Relaxed point defects in PdSiO3 (Pmma)

Each is one defect in a periodic cell, named by the atoms that it adds and removes. Nearby atoms may have rearranged, and its site needn't be the most stable one. Unless it was free, the lattice is the bulk crystal's, which may come from another functional.

O in place of one Pd atom (O49Pd15Si16, charge -3, atomic moments summing to 0.9 μB), loosely relaxed in r2SCAN+rVV10:
80
Lattice="-7.0848 5.8406 -5.6854 -7.0848 5.8406 5.6854 7.0848 5.8406 -5.6854" pbc="T T T"
O 0.196 10.081 -9.813
Pd 0.134 8.802 -8.345
O -2.692 10.197 -7.49
O -3.356 13.117 -7.236
O 4.298 7.331 -7.108
O -0.272 7.245 -7.037
O -0.005 10.148 -6.779
Si -1.89 13.105 -6.46
Si -1.76 7.254 -6.317
Si -1.567 10.21 -6.283
O 1.746 8.67 -5.884
O -5.285 11.718 -5.68
O -5.25 8.737 -5.615
O -1.865 8.726 -5.593
O -1.861 11.686 -5.609
O -5.254 14.678 -5.598
O 5.341 5.788 -5.471
Si 1.347 10.204 -5.357
Si 1.595 7.247 -5.138
Si -5.348 10.222 -4.954
Si -5.234 13.208 -4.919
Si -5.458 7.152 -4.823
O -7.156 7.414 -4.679
O 0.19 7.265 -4.262
O 0.038 10.224 -4.292
O -3.796 7.376 -4.226
O -6.799 10.245 -4.179
O -3.829 4.353 -4.107
O 0.43 4.369 -4.149
O 2.85 7.226 -4.096
O -4.043 10.304 -3.965
O -3.844 13.137 -4.031
O -6.611 13.163 -3.994
O -5.541 6.035 -3.462
Pd -7.364 8.642 -3.052
Pd 3.533 5.803 -2.897
Pd -3.401 5.89 -2.915
Pd 3.231 8.744 -2.875
Pd -0.141 8.757 -2.915
Pd -0.075 11.677 -2.868
Pd -3.343 2.926 -2.756
Pd 0.07 2.918 -2.801
Pd -0.01 5.835 -2.846
Pd -3.522 8.786 -2.814
Pd -7.093 11.649 -2.778
Pd -3.435 11.722 -2.669
O -7.756 7.183 -1.796
O -10.045 13.076 -1.738
O -7.608 10.093 -1.608
O -10.352 10.197 -1.625
O -0.491 10.2 -1.578
O -0.287 4.397 -1.454
O -3.012 4.472 -1.536
O -3.066 7.316 -1.529
O -0.359 7.312 -1.533
O -3.189 10.19 -1.383
Si -8.992 10.151 -0.718
Si -1.693 4.432 -0.58
Si -1.723 7.315 -0.609
Si -1.771 10.209 -0.543
Si -1.369 1.492 -0.303
O -5.394 5.894 -0.221
O -5.388 8.751 -0.2
O -5.382 11.627 -0.198
O -12.406 11.651 -0.153
O -8.981 8.705 0.051
O -8.936 11.6 0.066
O -1.816 3.038 0.207
O -1.704 5.888 0.185
O -1.735 8.732 0.184
Si -5.377 7.298 0.566
Si -5.314 10.19 0.578
Si -12.486 10.391 0.955
O -3.994 7.299 1.44
O -3.907 10.192 1.419
O -4.431 4.362 1.511
O -6.71 7.314 1.521
Pd -3.698 5.796 2.732
Pd -3.387 8.731 2.707
O -7.268 7.29 4.196

O in place of one Si atom (O49Pd16Si15, charge -2, atomic moments summing to 1.8 μB), loosely relaxed in r2SCAN+rVV10:
80
Lattice="-7.0848 5.8406 -5.6854 -7.0848 5.8406 5.6854 7.0848 5.8406 -5.6854" pbc="T T T"
O 0.379 10.243 -9.865
Pd -3.529 8.774 -8.481
Pd 0.051 8.787 -8.509
Pd 3.478 8.788 -8.507
Pd -3.496 11.696 -8.52
O -2.964 10.257 -7.262
O -3.066 13.161 -7.213
O -0.251 10.25 -7.146
Si -1.706 7.31 -6.284
Si 5.238 7.31 -6.285
O -5.324 9.082 -6.261
Si -1.655 10.239 -6.289
O 1.767 8.769 -5.804
O -5.319 11.78 -5.83
O -5.32 14.606 -5.778
O -1.676 5.836 -5.544
O 5.21 5.837 -5.544
O -1.691 8.779 -5.54
O -1.723 11.696 -5.517
O -5.318 6.233 -5.318
Si -5.319 10.221 -5.218
Si 1.767 7.312 -5.054
Si -5.319 13.178 -5.031
O -3.937 4.402 -4.176
O -6.664 10.228 -4.195
O -3.971 10.228 -4.198
O 0.395 10.229 -4.162
O 0.392 4.391 -4.143
O 3.13 4.39 -4.136
O -7.098 7.309 -4.125
O -3.539 7.307 -4.126
O 0.411 7.313 -4.137
O 3.122 7.313 -4.136
O -6.706 13.157 -4.136
O -3.934 13.158 -4.135
Pd -7.112 5.881 -2.874
Pd -3.527 5.881 -2.872
Pd -7.046 8.742 -2.892
Pd -3.589 8.742 -2.894
Pd -10.561 8.771 -2.852
Pd -10.535 11.69 -2.853
Pd -0.095 11.69 -2.85
Pd -0.026 2.934 -2.8
Pd -0.063 5.857 -2.839
Pd -0.071 8.772 -2.85
Pd -7 11.668 -2.83
Pd -3.634 11.668 -2.831
O -0.597 4.416 -1.583
O -9.999 10.217 -1.609
O -0.628 10.217 -1.604
O -10.112 13.137 -1.55
O -3.307 4.411 -1.456
O -7.435 7.32 -1.476
O -3.2 7.322 -1.476
O -0.485 7.32 -1.528
O -7.296 10.202 -1.461
O -3.333 10.202 -1.464
O -7.392 13.151 -1.481
O -3.246 13.151 -1.481
O -12.4 11.208 -0.848
Si -1.901 4.4 -0.604
Si -8.802 7.317 -0.59
Si -1.834 7.318 -0.591
Si -8.702 10.222 -0.614
Si -1.929 10.222 -0.615
O -5.317 5.863 -0.11
O -5.318 8.764 -0.102
O -5.318 11.692 -0.109
O -1.86 2.939 0.145
O -1.828 5.857 0.168
O -8.804 8.776 0.17
O -1.831 8.777 0.17
Si -5.314 4.394 0.624
Si -5.321 10.23 0.64
Si -12.405 10.312 0.576
Si -5.318 7.312 0.658
O -3.935 4.388 1.519
O -6.68 7.316 1.562
O -3.956 7.317 1.563
O -7.61 7.297 4.133

O in place of one Si atom (O49Pd16Si15, charge -4), loosely relaxed in r2SCAN+rVV10:
80
Lattice="-7.0848 5.8406 -5.6854 -7.0848 5.8406 5.6854 7.0848 5.8406 -5.6854" pbc="T T T"
O 0.314 10.117 -9.816
Pd -0.306 11.696 -8.747
Pd -3.528 8.769 -8.436
Pd -0.028 8.752 -8.377
Pd 3.51 8.786 -8.394
O -3.004 10.299 -7.266
O -0.259 10.37 -7.185
O -3.294 13.168 -7.194
O -0.443 7.293 -6.973
O 3.994 7.322 -7.026
Si -1.887 13.155 -6.353
Si -1.662 10.311 -6.334
O -5.336 9.121 -6.183
Si -1.954 7.304 -5.924
O 1.765 8.81 -5.832
O -5.333 11.809 -5.738
O -5.373 14.566 -5.695
O -1.636 8.928 -5.546
O -1.769 11.751 -5.54
O -5.628 6.113 -5.302
Si 1.753 7.317 -5.141
Si -5.32 10.254 -5.137
Si -5.347 13.177 -4.897
O -2.964 7.312 -4.47
O -7.762 7.322 -4.413
O 0.385 4.352 -4.163
O 0.424 7.326 -4.177
O 3.087 7.309 -4.186
O -3.945 10.306 -4.174
O -3.983 4.342 -4.133
O 3.111 4.356 -4.145
O -6.669 10.292 -4.135
O 0.439 10.28 -4.142
O -6.734 13.134 -4.003
O -3.949 13.169 -4.02
Pd -3.296 5.881 -3.077
Pd -7.332 8.747 -3.055
Pd -3.278 8.759 -3.099
Pd 0.014 5.861 -2.867
Pd 3.495 5.857 -2.858
Pd 0.045 8.785 -2.848
Pd -10.499 11.702 -2.823
Pd -0.04 11.71 -2.761
Pd -0.031 2.93 -2.75
Pd -7.046 11.669 -2.683
Pd -3.557 11.695 -2.727
O -2.874 7.326 -1.761
O -7.745 7.309 -1.728
O -9.938 10.163 -1.687
O -0.583 4.463 -1.605
O -0.53 10.193 -1.562
O -3.328 4.548 -1.506
O -0.249 7.32 -1.502
O -7.245 10.071 -1.463
O -3.286 10.093 -1.534
O -10.17 13.142 -1.477
O -12.13 11.12 -0.8
Si -1.919 4.484 -0.666
Si -1.668 7.323 -0.681
Si -8.676 10.144 -0.658
Si -1.899 10.162 -0.662
Si -1.591 1.482 -0.23
O -5.316 5.908 -0.12
O -5.306 8.727 -0.114
O -5.321 11.661 -0.14
O -1.918 3.103 0.119
O -1.794 5.92 0.128
O -8.844 8.717 0.144
O -1.796 8.725 0.13
O -8.726 11.52 0.139
O -1.932 11.542 0.128
Si -5.296 4.431 0.61
Si -5.331 10.202 0.619
Si -12.454 10.293 0.62
Si -5.31 7.317 0.71
O -3.906 4.434 1.479
O -6.659 7.32 1.615
O -3.952 7.323 1.6
Pd -3.532 2.931 2.783
O -7.52 7.312 4.239

O in place of one Si atom (O49Pd16Si15, charge -3, atomic moments summing to 0.9 μB), loosely relaxed in r2SCAN+rVV10:
80
Lattice="-7.0848 5.8406 -5.6854 -7.0848 5.8406 5.6854 7.0848 5.8406 -5.6854" pbc="T T T"
O 0.35 10.166 -9.868
Pd -0.31 11.711 -8.772
Pd -3.53 8.767 -8.413
Pd -0.007 8.77 -8.418
O -2.999 10.297 -7.248
O -0.254 10.372 -7.225
O -3.304 13.165 -7.159
O 4.01 7.311 -7.06
O -0.439 7.311 -7.036
Si -1.875 13.159 -6.354
Si -1.639 10.314 -6.343
O -5.319 9.103 -6.2
Si -1.926 7.313 -5.928
O 1.76 8.806 -5.811
O -5.32 11.8 -5.772
O -5.322 14.573 -5.727
O -1.6 8.929 -5.559
O -1.729 11.753 -5.549
O -5.328 6.174 -5.229
Si -5.316 10.25 -5.161
Si 1.74 7.315 -5.112
Si -5.314 13.172 -4.937
O -7.717 7.315 -4.459
O -2.923 7.314 -4.464
O -3.91 4.328 -4.182
O 0.394 7.317 -4.173
O -6.676 10.291 -4.177
O -3.947 10.293 -4.19
O 0.389 4.351 -4.13
O 3.118 4.355 -4.12
O 3.069 7.315 -4.147
O 0.395 10.273 -4.143
O -3.914 13.156 -4.056
O -6.702 13.152 -4.039
Pd -3.252 5.873 -3.087
Pd -7.346 8.752 -3.094
Pd -3.285 8.754 -3.1
Pd 0.01 5.857 -2.842
Pd 3.491 5.858 -2.83
Pd 0.002 8.774 -2.849
Pd 3.516 8.774 -2.849
Pd -10.529 11.7 -2.782
Pd -0.088 11.699 -2.768
Pd -3.53 2.931 -2.743
Pd -0.017 2.927 -2.723
Pd -7.05 11.68 -2.733
Pd -3.563 11.683 -2.749
O -7.767 7.319 -1.768
O -2.883 7.32 -1.766
O -0.554 4.455 -1.561
O -10.02 10.18 -1.6
O -0.588 10.182 -1.576
O -3.3 4.53 -1.541
O -0.262 7.321 -1.48
O -7.283 10.084 -1.525
O -3.331 10.091 -1.538
O -10.182 13.136 -1.447
O -12.384 11.199 -0.791
Si -1.916 4.472 -0.656
Si -1.688 7.319 -0.669
Si -8.679 10.154 -0.661
Si -1.946 10.157 -0.659
Si -1.612 1.473 -0.247
O -5.32 5.901 -0.097
O -5.319 8.727 -0.086
O -5.325 11.661 -0.116
O -1.952 3.087 0.128
O -1.827 5.912 0.136
O -8.806 8.722 0.137
O -1.834 8.723 0.138
O -8.675 11.537 0.128
O -1.963 11.54 0.131
Si -5.321 4.424 0.637
Si -5.327 10.203 0.649
Si -12.406 10.266 0.633
Si -5.317 7.312 0.73
O -3.948 4.431 1.536
O -6.665 7.314 1.641
O -3.963 7.316 1.632
O -7.503 7.295 4.255

Pd in place of one O atom (O47Pd17Si16, charge -2), loosely relaxed in r2SCAN+rVV10:
80
Lattice="-7.0848 5.8406 -5.6854 -7.0848 5.8406 5.6854 7.0848 5.8406 -5.6854" pbc="T T T"
O 0.409 10.178 -9.739
Pd -3.341 11.69 -8.56
Pd -0.039 8.747 -8.448
O -2.596 13.143 -7.39
O -3.037 10.212 -7.245
O -0.303 10.12 -7.028
Si 5.223 7.302 -6.395
Si -1.883 7.301 -6.251
Si -1.715 10.193 -6.255
O -5.403 11.673 -5.862
O -5.4 14.606 -5.863
O 1.849 8.741 -5.849
O -5.521 5.892 -5.718
O -5.525 8.705 -5.714
O -1.878 5.86 -5.462
O -1.878 8.743 -5.463
O -1.728 11.671 -5.513
Si 1.87 7.301 -5.076
Si -5.403 10.206 -5.066
Si 1.773 10.187 -5.08
Si -5.45 13.14 -5.098
Si -5.399 16.073 -5.067
Si -5.645 7.297 -4.716
O -3.951 10.229 -4.278
O 0.388 4.409 -4.2
O -3.998 7.301 -4.25
O 0.51 7.302 -4.162
O 3.263 7.302 -4.206
O 0.384 10.193 -4.202
O -6.801 13.141 -4.176
O -4.058 13.141 -4.222
O 3.096 4.415 -4.107
Pd -8.01 7.292 -4.148
O -6.679 10.261 -4.053
Pd -3.542 5.858 -2.971
Pd -3.547 8.742 -2.969
Pd 0.038 5.858 -2.853
Pd 0.037 8.744 -2.854
Pd -10.426 8.754 -2.874
Pd -3.6 11.679 -2.936
Pd -0.053 11.681 -2.909
Pd -3.601 14.602 -2.937
Pd -7.125 11.695 -2.763
Pd -6.468 5.913 -2.701
Pd -6.488 8.686 -2.7
O -3.141 4.404 -1.657
O -3.141 10.196 -1.656
O -0.407 4.39 -1.557
O -3.122 7.3 -1.611
O -10.126 10.231 -1.557
O -0.407 10.211 -1.557
O -3.244 13.141 -1.59
O -0.377 7.301 -1.499
O -10.299 13.141 -1.521
O -7.574 13.142 -1.441
O -7.392 10.322 -1.343
O -6.95 7.301 -1.085
Si -1.813 4.425 -0.719
Si -1.792 7.301 -0.667
Si -1.812 10.176 -0.72
Si -8.803 10.25 -0.568
Si -8.514 7.301 -0.532
O -5.223 5.777 -0.157
O -5.222 8.826 -0.157
O -5.237 11.701 -0.163
O -1.906 2.973 0.02
O -1.904 11.629 0.019
O -1.828 5.846 0.097
O -1.828 8.756 0.097
O -8.815 8.771 0.173
Si -5.503 7.301 0.446
Si -5.309 10.255 0.607
O -6.865 7.302 1.409
O -11.031 10.21 1.406
O -3.993 4.347 1.579
O -4.222 7.301 1.565
Pd -7.138 8.763 2.776
Pd -3.633 5.85 2.851
Pd -3.632 8.752 2.85
O -7.606 7.302 4.052

Pd in place of one O atom (O47Pd17Si16, charge -1, atomic moments summing to 1 μB), loosely relaxed in r2SCAN+rVV10:
80
Lattice="-7.0848 5.8406 -5.6854 -7.0848 5.8406 5.6854 7.0848 5.8406 -5.6854" pbc="T T T"
O 0.405 10.201 -9.736
Pd -3.329 11.684 -8.563
Pd -0.036 8.754 -8.447
O -2.586 13.142 -7.403
O -3.013 10.214 -7.255
O -0.279 10.112 -7.011
Si 5.187 7.301 -6.446
Si -1.877 7.302 -6.257
Si -1.702 10.19 -6.253
O -5.42 11.671 -5.854
O -5.417 14.608 -5.856
O 1.85 8.738 -5.832
O -5.515 8.711 -5.732
O -1.871 5.862 -5.463
O -1.87 8.741 -5.464
O -1.72 11.669 -5.515
Si 1.886 7.301 -5.06
Si -5.405 10.205 -5.069
Si 1.787 10.188 -5.073
Si -5.465 13.14 -5.092
Si -5.401 16.074 -5.072
Si -5.63 7.297 -4.768
O -3.96 10.219 -4.269
O 0.403 4.413 -4.188
Pd -7.958 7.299 -4.182
O -4.02 7.3 -4.216
O 3.295 7.302 -4.208
O 0.399 10.19 -4.191
O -6.817 13.14 -4.169
O -4.07 13.14 -4.219
O 3.118 4.412 -4.114
O 0.538 7.301 -4.122
O -6.683 10.236 -4.048
Pd -3.548 5.849 -2.956
Pd -3.554 8.751 -2.953
Pd -10.416 8.759 -2.877
Pd -3.623 11.673 -2.942
Pd -0.063 11.674 -2.925
Pd -3.622 14.608 -2.943
Pd 3.46 2.915 -2.831
Pd 0.049 5.848 -2.842
Pd 0.046 8.755 -2.843
Pd -7.123 11.688 -2.762
Pd -6.528 5.885 -2.672
Pd -6.543 8.715 -2.668
O -3.152 4.391 -1.647
O -0.412 4.378 -1.562
O -3.138 7.3 -1.604
O -10.101 10.23 -1.568
O -3.153 10.209 -1.645
O -0.414 10.225 -1.562
O -3.29 13.141 -1.605
O -0.383 7.301 -1.512
O -10.301 13.142 -1.52
O -7.57 13.142 -1.452
O -7.366 10.33 -1.325
O -6.955 7.301 -1.11
Si -1.817 4.414 -0.719
Si -1.797 7.3 -0.669
Si -1.817 10.187 -0.718
Si -8.789 10.253 -0.566
Si -8.519 7.301 -0.528
O -5.226 5.779 -0.15
O -5.226 8.823 -0.15
O -5.234 11.704 -0.147
O -1.896 2.945 0.011
O -12.595 11.727 -0.05
O -1.895 11.657 0.011
O -1.823 5.84 0.088
O -1.823 8.761 0.088
O -8.807 8.773 0.171
Si -5.494 7.301 0.459
Si -5.295 10.255 0.613
O -6.88 7.301 1.398
O -11.041 10.22 1.414
O -3.971 4.35 1.574
O -4.229 7.3 1.586
Pd -7.146 8.769 2.76
Pd -3.624 5.847 2.854
O -7.638 7.301 4.006

Pd in place of one Si atom (O48Pd17Si15, charge -2, atomic moments summing to 1.9 μB), loosely relaxed in r2SCAN+rVV10:
80
Lattice="-7.0848 5.8406 -5.6854 -7.0848 5.8406 5.6854 7.0848 5.8406 -5.6854" pbc="T T T"
O 0.422 10.172 -9.825
Pd -3.486 11.684 -8.552
Pd -3.522 8.764 -8.511
Pd 0.019 8.773 -8.449
Pd 3.521 8.775 -8.449
O -2.977 10.244 -7.283
O -3.069 13.141 -7.244
O -0.267 10.242 -7.103
Si -1.682 10.238 -6.284
Si -1.821 7.3 -6.212
O -5.315 9.246 -6.208
O 1.772 8.754 -5.825
O -5.312 11.794 -5.81
O -5.314 14.487 -5.811
Pd -5.309 7.3 -5.64
O -1.769 5.81 -5.509
O 5.312 5.811 -5.51
O -1.769 8.79 -5.51
O -1.759 11.695 -5.517
Si 1.774 7.299 -5.07
Si -5.312 10.328 -5.089
Si -5.313 15.953 -5.089
Si -5.316 13.141 -4.95
O 0.396 4.375 -4.176
O 3.146 4.374 -4.175
O -6.897 7.3 -4.206
O -3.717 7.3 -4.21
O 0.411 7.3 -4.166
O 3.139 7.3 -4.169
O 0.398 10.224 -4.174
O -3.963 4.332 -4.141
O -6.661 10.268 -4.139
O -3.961 10.269 -4.142
O -6.704 13.14 -4.072
O -3.929 13.141 -4.069
Pd -0.052 5.844 -2.866
Pd -7.046 5.862 -2.88
Pd -3.575 5.863 -2.882
Pd -7.046 8.737 -2.88
Pd -3.573 8.737 -2.883
Pd -10.569 8.756 -2.868
Pd -0.053 8.756 -2.867
Pd -0.023 2.922 -2.829
Pd -10.604 11.676 -2.827
Pd -7.066 11.666 -2.764
Pd -3.562 11.667 -2.764
Pd -0.022 11.676 -2.827
O -0.567 4.403 -1.601
O -0.466 7.3 -1.556
O -10.059 10.196 -1.6
O -0.564 10.196 -1.599
O -7.435 7.299 -1.487
O -3.184 7.301 -1.491
O -10.267 13.14 -1.47
O -7.538 13.14 -1.452
O -3.276 4.403 -1.418
O -7.351 10.197 -1.418
O -3.273 10.197 -1.42
O -3.098 13.14 -1.449
Si -1.86 4.397 -0.599
Si -8.807 7.3 -0.618
Si -1.814 7.3 -0.619
Si -8.766 10.203 -0.598
Si -1.859 10.203 -0.599
Si -1.726 1.46 -0.53
O -12.397 11.195 -0.522
O -5.312 5.853 -0.127
O -5.313 8.746 -0.127
O -5.312 11.685 -0.14
O -1.772 2.949 0.175
O -1.78 5.854 0.168
O -8.844 8.745 0.168
O -1.78 8.746 0.168
Si -5.312 4.383 0.603
Si -5.315 7.299 0.634
Si -5.313 10.216 0.603
O -3.936 4.384 1.509
O -6.665 7.299 1.562
O -3.966 7.3 1.565
O -7.452 7.299 4.21

Pd in place of one Si atom (O48Pd17Si15, charge -1, atomic moments summing to 1 μB), loosely relaxed in r2SCAN+rVV10:
80
Lattice="-7.0848 5.8406 -5.6854 -7.0848 5.8406 5.6854 7.0848 5.8406 -5.6854" pbc="T T T"
O 0.416 10.173 -9.807
Pd -3.497 11.683 -8.56
Pd -3.543 8.763 -8.511
Pd -0.007 8.768 -8.451
O -3.018 10.243 -7.273
O -3.079 13.14 -7.254
O -0.301 10.253 -7.133
Si -1.709 10.241 -6.291
Si -1.855 7.3 -6.212
O -5.312 9.188 -6.111
O 1.771 8.758 -5.833
O -5.311 11.779 -5.799
O -5.312 14.502 -5.8
Pd -5.307 7.3 -5.669
O -1.786 5.808 -5.516
O 5.33 5.81 -5.516
O -1.786 8.792 -5.517
O -1.765 11.698 -5.527
Si 1.773 7.299 -5.076
Si -5.308 10.337 -5.044
Si -5.315 13.141 -4.951
Si -5.31 15.943 -5.043
O 0.392 4.37 -4.181
O 3.148 4.369 -4.18
O -6.878 7.3 -4.224
O -3.725 7.3 -4.22
O 0.405 7.3 -4.178
O 3.144 7.3 -4.181
O 0.395 10.229 -4.18
O -3.951 4.334 -4.121
O -6.666 10.267 -4.12
O -3.949 10.267 -4.123
O -6.703 13.139 -4.073
O -3.928 13.141 -4.069
Pd -0.042 5.842 -2.874
Pd -7.038 5.86 -2.879
Pd -3.577 5.861 -2.876
Pd -7.036 8.738 -2.878
Pd -3.576 8.739 -2.878
Pd -10.581 8.758 -2.875
Pd -0.042 8.757 -2.873
Pd -3.539 2.929 -2.763
Pd -0.008 2.922 -2.831
Pd -10.626 11.677 -2.826
Pd -7.092 11.671 -2.765
Pd -3.538 11.672 -2.764
Pd -0.005 11.676 -2.828
O -0.526 4.401 -1.589
O -0.454 7.3 -1.564
O -10.101 10.198 -1.589
O -0.523 10.198 -1.587
O -7.441 7.299 -1.509
O -3.176 7.301 -1.508
O -7.59 13.14 -1.474
O -3.055 13.141 -1.466
O -3.242 4.412 -1.442
O -7.385 10.186 -1.446
O -3.24 10.188 -1.445
O -10.34 13.14 -1.434
Si -1.833 4.4 -0.603
Si -8.818 7.3 -0.63
Si -1.801 7.3 -0.627
Si -8.793 10.2 -0.605
Si -1.832 10.201 -0.604
Si -1.697 1.46 -0.531
O -12.396 11.252 -0.424
O -5.314 5.853 -0.138
O -5.314 8.746 -0.138
O -5.313 11.682 -0.147
O -1.754 2.95 0.17
O -1.773 5.857 0.161
O -8.85 8.743 0.158
O -1.773 8.744 0.161
Si -5.313 4.385 0.6
Si -5.317 7.299 0.626
Si -5.314 10.214 0.6
O -3.934 4.39 1.505
O -6.667 7.299 1.558
O -3.97 7.3 1.564
O -7.39 7.3 4.239

Pd in place of one Si atom (O48Pd17Si15, charge -3, atomic moments summing to 1 μB), loosely relaxed in r2SCAN+rVV10:
80
Lattice="-7.0848 5.8406 -5.6854 -7.0848 5.8406 5.6854 7.0848 5.8406 -5.6854" pbc="T T T"
O 0.419 10.168 -9.819
Pd -3.494 11.676 -8.553
Pd -3.517 8.782 -8.522
Pd 0.006 8.775 -8.434
O -2.977 10.25 -7.261
O -3.081 13.141 -7.234
O -0.27 10.251 -7.096
Si -1.681 10.243 -6.273
Si -1.85 7.3 -6.178
O -5.315 9.225 -6.174
Pd -5.311 7.301 -5.886
O 1.769 8.747 -5.851
O -5.311 11.785 -5.794
O -5.312 14.497 -5.794
O -1.766 5.8 -5.494
O 5.311 5.804 -5.493
O -1.766 8.799 -5.493
O -1.76 11.7 -5.504
Si 1.772 7.299 -5.081
Si -5.308 10.321 -5.062
Si -5.31 15.96 -5.061
Si -5.315 13.141 -4.941
O 0.396 4.385 -4.206
O 3.143 4.385 -4.205
O -6.893 7.301 -4.236
O -3.696 7.301 -4.233
O 0.414 7.299 -4.172
O 3.132 7.299 -4.175
O 0.399 10.212 -4.205
O -3.952 4.331 -4.136
O -6.664 10.272 -4.133
O -3.95 10.27 -4.137
O -6.701 13.14 -4.06
O -3.931 13.141 -4.058
Pd -0.045 5.834 -2.866
Pd -7.067 5.872 -2.896
Pd -3.544 5.873 -2.894
Pd -7.067 8.729 -2.896
Pd -3.542 8.729 -2.894
Pd -10.577 8.764 -2.869
Pd -0.045 8.763 -2.866
Pd -0.035 2.939 -2.843
Pd -10.599 11.658 -2.839
Pd -0.032 11.658 -2.842
Pd -3.554 2.936 -2.748
Pd -7.078 11.665 -2.749
Pd -3.552 11.665 -2.748
O -0.569 4.407 -1.579
O -10.061 10.189 -1.577
O -0.564 10.191 -1.577
O -7.453 7.3 -1.49
O -3.162 7.301 -1.487
O -0.45 7.299 -1.543
O -10.276 13.141 -1.463
O -3.274 4.409 -1.405
O -7.354 10.189 -1.411
O -3.27 10.192 -1.407
O -7.566 13.14 -1.436
O -3.083 13.141 -1.43
Si -1.861 4.401 -0.586
Si -8.817 7.3 -0.614
Si -1.8 7.3 -0.61
Si -8.766 10.198 -0.588
Si -1.858 10.199 -0.586
Si -1.708 1.46 -0.501
O -12.397 11.217 -0.487
O -5.315 11.691 -0.164
O -5.314 5.855 -0.143
O -5.315 8.744 -0.144
O -1.774 2.955 0.193
O -1.776 5.858 0.184
O -8.845 8.741 0.182
O -1.776 8.743 0.185
Si -5.313 4.379 0.58
Si -5.317 7.299 0.626
Si -5.315 10.219 0.581
O -3.938 4.372 1.478
O -6.669 7.299 1.549
O -3.97 7.3 1.556
O -7.458 7.3 4.209

Si in place of one O atom (O47Pd16Si17, charge +2, atomic moments summing to 1.9 μB), loosely relaxed in r2SCAN+rVV10:
80
Lattice="-7.0848 5.8406 -5.6854 -7.0848 5.8406 5.6854 7.0848 5.8406 -5.6854" pbc="T T T"
O 0.438 10.304 -9.843
Pd -3.32 11.683 -8.501
O -2.17 13.141 -7.472
O -0.285 10.145 -7.151
O -2.997 10.19 -7.228
O -3.386 7.3 -6.881
Si 5.132 7.3 -6.43
Si -1.645 10.19 -6.275
Si -1.764 7.3 -6.216
O -5.359 8.741 -5.933
O -5.359 11.669 -5.907
O -5.358 14.612 -5.907
O 1.856 8.736 -5.771
Si -4.65 7.3 -5.703
O 5.202 5.857 -5.631
O -1.742 5.857 -5.475
O -1.743 8.744 -5.475
O -1.701 11.632 -5.494
Si -5.345 10.205 -5.139
Si -5.451 13.141 -5.147
Si -5.346 16.076 -5.139
Si 1.849 7.3 -5.002
Si 1.777 10.179 -5.01
O -3.935 4.4 -4.281
O -3.895 7.3 -4.277
O -3.934 10.2 -4.281
O -6.858 13.141 -4.294
O 0.36 4.401 -4.183
O -6.646 10.137 -4.157
O 0.36 10.2 -4.184
O -4.094 13.14 -4.215
O 0.472 7.3 -4.113
O 3.233 7.3 -4.081
O 3.086 4.414 -3.999
Si -8.236 7.301 -3.22
Pd -3.544 5.84 -2.941
Pd -3.544 8.759 -2.941
Pd -7.15 11.651 -2.93
Pd -3.649 11.675 -2.931
Pd -0.164 11.677 -2.923
Pd -7.151 14.63 -2.93
Pd -3.65 14.605 -2.931
Pd 3.366 2.895 -2.755
Pd 0.004 5.84 -2.823
Pd -10.404 8.758 -2.816
Pd 0.004 8.76 -2.824
Pd -6.516 5.94 -2.661
Pd -6.515 8.66 -2.661
O -7.768 13.141 -1.721
O -3.176 4.385 -1.63
O -3.119 7.3 -1.629
O -3.174 10.215 -1.631
O -3.35 13.14 -1.583
O -0.422 4.356 -1.54
O -0.371 7.3 -1.49
O -0.421 10.245 -1.54
O -10.078 10.253 -1.545
O -7.366 10.297 -1.464
O -6.779 7.299 -0.991
Si -1.833 4.382 -0.686
Si -1.831 10.218 -0.686
Si -1.787 7.3 -0.649
Si -8.728 10.251 -0.59
Si -8.253 7.3 -0.163
O -12.446 11.7 -0.246
O -5.16 5.762 -0.077
O -5.16 8.838 -0.075
O -5.229 11.704 -0.084
O -1.882 2.902 0.054
O -1.857 5.828 0.096
O -1.856 8.771 0.096
O -8.787 8.809 0.191
Si -5.531 7.3 0.431
Si -5.309 10.262 0.676
O -7.05 7.301 1.29
O -3.998 4.346 1.685
O -4.451 7.3 1.762
Pd -7.25 8.763 2.763
Pd -3.716 5.865 2.929
O -7.686 7.3 4.017
